Relaxed point defects in TeMg4As2 (P63/mmc)

Each is one defect in a periodic cell, named by the atoms that it adds and removes. Nearby atoms may have rearranged, and its site needn't be the most stable one. Unless it was free, the lattice is the bulk crystal's, which may come from another functional.

One interstitial H atom (As28HMg56Te14, charge +1), loosely relaxed in r2SCAN:
99
Lattice="8.4929 7.3551 0 -2.1232 11.0326 0 0 0 20.3179" pbc="T T T"
Mg 2.145 6.139 0.95
Mg 6.384 6.121 0.962
Mg -0.01 9.79 0.955
Mg 4.226 9.826 0.95
Mg 2.121 13.505 0.962
Mg 6.349 13.477 0.959
Mg 0.005 2.447 1.243
As 0.009 4.924 1.773
As 4.259 4.914 1.811
As 2.122 8.583 1.793
As 6.348 8.578 1.784
As 0.024 12.241 1.8
As 4.235 12.265 1.81
As 6.373 15.925 1.813
Mg 2.179 3.702 3.402
Mg 4.236 7.347 3.377
Mg 0.007 7.364 3.376
Mg 2.135 11.017 3.379
Mg 6.318 11.056 3.399
Mg 4.248 14.705 3.381
Mg 6.372 18.321 3.406
Te 0.001 2.443 5.032
Te 2.127 6.127 5.078
Te 6.368 6.119 5.081
Te 0.012 9.795 5.081
Te 4.249 9.791 5.079
Te 2.133 13.473 5.082
Te 6.374 13.479 5.077
Mg 0.002 0 6.803
Mg 2.124 3.67 6.802
Mg 4.249 7.347 6.81
Mg 0.001 7.353 6.809
Mg 2.131 11.029 6.81
Mg 6.378 11.028 6.802
Mg 4.25 14.707 6.809
As 0.003 4.901 8.34
As 6.377 8.585 8.34
As -0.001 12.262 8.34
As 4.247 12.258 8.35
As 4.25 4.908 8.351
As 2.127 8.582 8.351
As 6.376 15.935 8.351
Mg -0.001 2.454 9.198
Mg 2.119 6.13 9.198
Mg 6.373 6.132 9.199
Mg 0 9.812 9.198
Mg 4.248 9.806 9.198
Mg 2.119 13.488 9.198
Mg 6.369 13.482 9.198
Mg 0 4.897 11.092
Mg 4.245 4.906 11.104
Mg 2.124 8.579 11.1
Mg 6.374 8.582 11.092
Mg -0.003 12.258 11.092
Mg 4.246 12.25 11.102
Mg 6.376 15.933 11.104
As -0.003 2.451 11.964
As 2.113 6.125 11.96
As 6.37 6.134 11.955
As -0.001 9.811 11.96
As 4.248 9.799 11.96
As 2.114 13.48 11.955
As 6.37 13.476 11.955
Mg 2.113 3.678 13.49
Mg 0.024 7.333 13.491
Mg 4.25 7.393 13.491
Mg 8.487 7.364 13.488
Mg 2.093 11.026 13.49
Mg 6.372 11.035 13.496
Mg 4.241 14.706 13.459
Te 4.282 4.94 15.188
Te 2.113 8.594 15.227
Te 4.199 12.282 15.198
Te 6.367 15.891 15.184
Te -0.002 4.896 15.278
Te 6.378 8.603 15.273
Te -0.024 12.274 15.274
Mg 2.296 3.797 16.885
Mg 0 7.366 16.928
Mg 4.236 7.373 16.931
Mg 2.108 11.035 16.937
Mg 6.204 11.133 16.905
Mg 4.24 14.714 16.936
Mg 6.357 18.172 16.883
H 0.116 2.327 17.115
As 2.147 6.137 18.498
As 6.375 6.12 18.501
As -0.025 9.799 18.502
As 4.225 9.828 18.502
As 2.108 13.498 18.504
As 6.344 13.486 18.502
As -0.032 2.476 18.656
Mg 4.263 4.908 19.38
Mg 0.005 4.981 19.36
Mg 2.116 8.587 19.354
Mg 6.307 8.552 19.372
Mg 0.028 12.237 19.389
Mg 4.227 12.271 19.378
Mg 6.364 15.921 19.383

One interstitial H atom (As28HMg56Te14, atomic moments summing to 0.5 μB), relaxed in r2SCAN:
99
Lattice="8.4929 7.3551 0 -2.1232 11.0326 0 0 0 20.3179" pbc="T T T"
Mg 4.249 9.796 0.95
Mg 2.12 13.476 0.947
Mg 0 2.362 1.014
Mg 2.119 6.117 0.955
Mg 6.378 6.137 0.957
Mg -0.007 9.819 0.95
Mg 6.373 13.475 0.952
As 0.002 4.853 1.783
As 4.255 4.898 1.802
As 2.118 8.573 1.798
As 4.252 12.253 1.803
As 6.378 15.93 1.804
As 6.335 8.572 1.867
As 0.042 12.253 1.865
Mg 2.142 3.663 3.365
Mg 4.236 7.346 3.365
Mg 0.003 7.36 3.356
Mg 2.141 11.024 3.366
Mg 6.365 11.02 3.364
Mg 4.244 14.703 3.355
Mg 6.372 18.364 3.39
Te 0.007 2.44 5.095
Te 2.122 6.11 5.071
Te 6.372 6.116 5.091
Te 0.004 9.792 5.089
Te 4.243 9.793 5.097
Te 2.134 13.477 5.097
Te 6.375 13.468 5.069
Mg 2.126 3.668 6.801
Mg -0.001 7.342 6.797
Mg 4.245 7.342 6.801
Mg 2.124 11.026 6.802
Mg 6.373 11.024 6.799
Mg 4.253 14.701 6.798
Mg 6.368 18.381 6.804
As 0.002 4.9 8.355
As 4.243 4.902 8.357
As 2.124 8.572 8.356
As 6.37 8.575 8.356
As 0.004 12.251 8.357
As 4.251 12.255 8.357
As 6.369 15.927 8.355
Mg -0.002 2.446 9.204
Mg 2.118 6.124 9.21
Mg 6.366 6.123 9.205
Mg -0.004 9.798 9.204
Mg 4.242 9.802 9.204
Mg 2.123 13.483 9.205
Mg 6.369 13.477 9.21
Mg -0.001 4.894 11.113
Mg 4.244 4.897 11.111
Mg 2.121 8.569 11.108
Mg 6.367 8.572 11.108
Mg 0.002 12.248 11.109
Mg 4.246 12.249 11.11
Mg 6.367 15.923 11.11
As -0.005 2.442 11.958
As 2.116 6.119 11.972
As 6.365 6.119 11.96
As -0.006 9.794 11.961
As 4.239 9.798 11.961
As 2.121 13.477 11.96
As 6.366 13.472 11.97
Mg 2.119 3.667 13.512
Mg 0.001 7.359 13.52
Mg 4.239 7.362 13.519
Mg 8.487 7.351 13.506
Mg 2.111 11.017 13.517
Mg 6.365 11.025 13.513
Mg 4.242 14.708 13.511
Te 4.251 4.908 15.233
Te 2.119 8.579 15.249
Te 6.351 8.58 15.215
Te 0.009 12.254 15.214
Te 4.22 12.261 15.238
Te 6.366 15.928 15.232
Te -0.006 4.889 15.253
Mg 2.198 3.693 16.935
Mg 6.287 11.047 16.935
Mg 6.37 18.358 16.911
Mg -0.003 7.339 16.968
Mg 4.26 7.36 16.974
Mg 2.106 11.029 16.973
Mg 4.24 14.704 16.966
As -0.001 2.49 18.34
As 2.119 6.116 18.516
As 6.364 6.118 18.502
As 0.004 9.799 18.5
As 4.277 9.782 18.53
As 2.092 13.458 18.526
As 6.364 13.476 18.515
Mg -0.001 4.879 19.371
Mg 4.251 4.891 19.371
Mg 2.13 8.574 19.363
Mg 6.458 8.555 19.397
Mg -0.082 12.235 19.394
Mg 4.24 12.246 19.365
Mg 6.373 15.94 19.364
H 0 0.87 20.048

One interstitial H atom (As64HMg128Te32, charge -1), relaxed in r2SCAN:
225
Lattice="16.9858 0 0 8.4929 14.7101 0 0 0 20.3179" pbc="T T T"
H 17.008 0.051 0
Mg 16.988 2.279 0.922
Mg 4.232 2.443 0.933
Mg 8.493 2.449 0.947
Mg 12.754 2.441 0.934
Mg 6.367 6.129 0.947
Mg 10.618 6.129 0.946
Mg 8.492 9.822 0.934
Mg 10.48 13.566 0.924
Mg 23.474 13.554 0.931
Mg 14.874 6.114 0.96
Mg 19.096 6.114 0.96
Mg 12.733 9.822 0.959
Mg 16.984 9.804 0.957
Mg 21.235 9.818 0.959
Mg 14.845 13.48 0.959
Mg 19.12 13.48 0.959
As 6.369 1.229 1.799
As 10.619 1.229 1.799
As 16.987 4.832 1.789
As 4.249 4.9 1.798
As 8.494 4.904 1.8
As 12.739 4.899 1.798
As 6.374 8.582 1.799
As 10.612 8.582 1.798
As 14.859 8.578 1.804
As 19.11 8.577 1.804
As 12.683 12.292 1.789
As 16.984 12.26 1.804
As 21.279 12.286 1.791
As 14.819 1.246 1.887
As 2.172 1.251 1.89
As 8.491 12.214 1.88
Mg 8.49 0.002 3.348
Mg 6.36 3.67 3.349
Mg 10.623 3.67 3.349
Mg 4.248 7.348 3.348
Mg 12.734 7.349 3.348
Mg 16.984 7.326 3.346
Mg 8.491 7.361 3.348
Mg 10.604 11.04 3.349
Mg 14.84 11.041 3.347
Mg 19.122 11.038 3.348
Mg 4.234 0.003 3.351
Mg 12.747 0.002 3.352
Mg 2.121 3.66 3.351
Mg 14.864 3.659 3.351
Mg 6.377 11.036 3.35
Mg 8.49 14.705 3.399
Te 4.26 2.455 5.101
Te 8.49 2.452 5.075
Te 12.72 2.453 5.1
Te 16.983 2.457 5.106
Te 6.371 6.124 5.076
Te 10.609 6.123 5.075
Te 14.863 6.118 5.074
Te 19.103 6.117 5.076
Te 8.488 9.786 5.097
Te 12.73 9.808 5.075
Te 16.981 9.8 5.067
Te 21.235 9.806 5.076
Te 10.623 13.472 5.104
Te 14.851 13.483 5.075
Te 19.113 13.483 5.076
Te 23.338 13.47 5.106
Mg 4.245 0.002 6.797
Mg 8.491 -0.001 6.79
Mg 12.736 0.001 6.798
Mg 2.126 3.672 6.797
Mg 6.367 3.674 6.794
Mg 10.615 3.674 6.794
Mg 14.856 3.672 6.796
Mg 4.246 7.35 6.79
Mg 8.491 7.353 6.794
Mg 12.735 7.35 6.789
Mg 16.984 7.354 6.787
Mg 6.371 11.025 6.797
Mg 10.609 11.026 6.797
Mg 14.863 11.028 6.787
Mg 19.103 11.027 6.787
Mg 8.49 14.705 6.804
As 14.863 8.581 8.349
As 19.108 8.581 8.35
As 2.125 1.227 8.362
As 6.374 1.225 8.357
As 10.613 1.225 8.357
As 14.861 1.226 8.362
As 4.249 4.907 8.357
As 8.493 4.903 8.355
As 12.738 4.906 8.357
As 16.986 4.907 8.353
As 6.368 8.578 8.357
As 10.618 8.578 8.357
As 8.493 12.256 8.362
As 12.743 12.256 8.353
As 16.986 12.257 8.35
As 21.228 12.256 8.353
Mg 4.249 2.453 9.207
Mg 8.492 2.451 9.209
Mg 12.735 2.452 9.207
Mg 16.985 2.454 9.205
Mg 6.37 6.128 9.209
Mg 10.615 6.128 9.209
Mg 14.86 6.13 9.205
Mg 19.109 6.13 9.205
Mg 8.492 9.802 9.207
Mg 12.739 9.804 9.205
Mg 16.984 9.805 9.202
Mg 21.23 9.804 9.205
Mg 10.618 13.482 9.205
Mg 14.864 13.483 9.206
Mg 19.105 13.483 9.205
Mg 23.351 13.481 9.205
Mg 2.126 1.227 11.113
Mg 6.372 1.225 11.113
Mg 10.613 1.224 11.113
Mg 14.859 1.226 11.112
Mg 4.247 4.905 11.112
Mg 8.492 4.902 11.116
Mg 12.737 4.904 11.112
Mg 16.985 4.906 11.111
Mg 6.367 8.578 11.113
Mg 10.616 8.578 11.113
Mg 14.862 8.58 11.108
Mg 19.107 8.58 11.109
Mg 8.492 12.254 11.112
Mg 12.742 12.255 11.111
Mg 16.985 12.256 11.109
Mg 21.228 12.255 11.111
As 4.249 2.452 11.964
As 8.491 2.45 11.968
As 12.734 2.452 11.964
As 16.984 2.452 11.955
As 6.368 6.127 11.968
As 10.614 6.127 11.968
As 14.858 6.13 11.96
As 19.11 6.13 11.96
As 8.491 9.801 11.964
As 12.738 9.801 11.96
As 16.983 9.804 11.963
As 21.228 9.802 11.961
As 10.615 13.481 11.955
As 14.864 13.483 11.961
As 19.103 13.482 11.962
As 23.351 13.481 11.956
Mg 0.001 0.002 13.513
Mg 8.493 -0.001 13.528
Mg 6.373 3.68 13.531
Mg 10.614 3.68 13.531
Mg 14.867 3.682 13.52
Mg 19.106 3.682 13.52
Mg 8.493 7.353 13.531
Mg 12.742 7.358 13.528
Mg 16.986 7.356 13.523
Mg 21.231 7.358 13.528
Mg 10.621 11.036 13.521
Mg 14.862 11.034 13.524
Mg 19.11 11.034 13.525
Mg 23.351 11.036 13.522
Mg 12.741 14.707 13.52
Mg 21.232 14.707 13.522
Te 2.138 1.235 15.212
Te 6.362 1.225 15.243
Te 10.625 1.225 15.244
Te 14.853 1.234 15.213
Te 4.242 4.9 15.242
Te 12.745 4.901 15.242
Te 16.989 4.924 15.214
Te 6.373 8.59 15.244
Te 10.615 8.589 15.243
Te 14.867 8.585 15.244
Te 19.107 8.585 15.243
Te 8.494 12.25 15.215
Te 12.756 12.255 15.217
Te 16.987 12.257 15.244
Te 21.219 12.254 15.223
Te 8.495 4.906 15.251
Mg 0.002 0.004 16.918
Mg 6.35 3.667 16.971
Mg 10.637 3.667 16.971
Mg 14.874 3.672 16.965
Mg 19.098 3.672 16.966
Mg 16.986 7.345 16.969
Mg 8.493 7.377 16.97
Mg 12.744 7.358 16.971
Mg 21.227 7.358 16.97
Mg 10.615 11.047 16.966
Mg 14.854 11.038 16.969
Mg 19.116 11.037 16.969
Mg 23.357 11.047 16.968
Mg 12.726 14.707 16.968
Mg 16.986 14.707 16.97
Mg 21.247 14.708 16.97
As 16.984 2.505 18.42
As 10.655 13.458 18.431
As 23.313 13.459 18.442
As 4.188 2.417 18.529
As 8.491 2.447 18.514
As 12.795 2.415 18.528
As 6.365 6.128 18.514
As 10.618 6.128 18.513
As 14.865 6.126 18.52
As 19.102 6.126 18.519
As 12.738 9.808 18.52
As 16.982 9.804 18.518
As 21.228 9.807 18.519
As 8.49 9.865 18.526
As 14.857 13.479 18.519
As 19.108 13.479 18.519
Mg 1.979 1.146 19.392
Mg 15.005 1.148 19.395
Mg 6.353 1.229 19.358
Mg 10.632 1.228 19.358
Mg 4.24 4.886 19.358
Mg 8.493 4.903 19.361
Mg 12.744 4.885 19.358
Mg 16.985 4.884 19.385
Mg 6.379 8.591 19.359
Mg 10.604 8.592 19.358
Mg 14.858 8.577 19.372
Mg 19.108 8.577 19.371
Mg 12.723 12.266 19.384
Mg 16.983 12.259 19.371
Mg 21.242 12.264 19.384
Mg 8.493 12.405 19.39
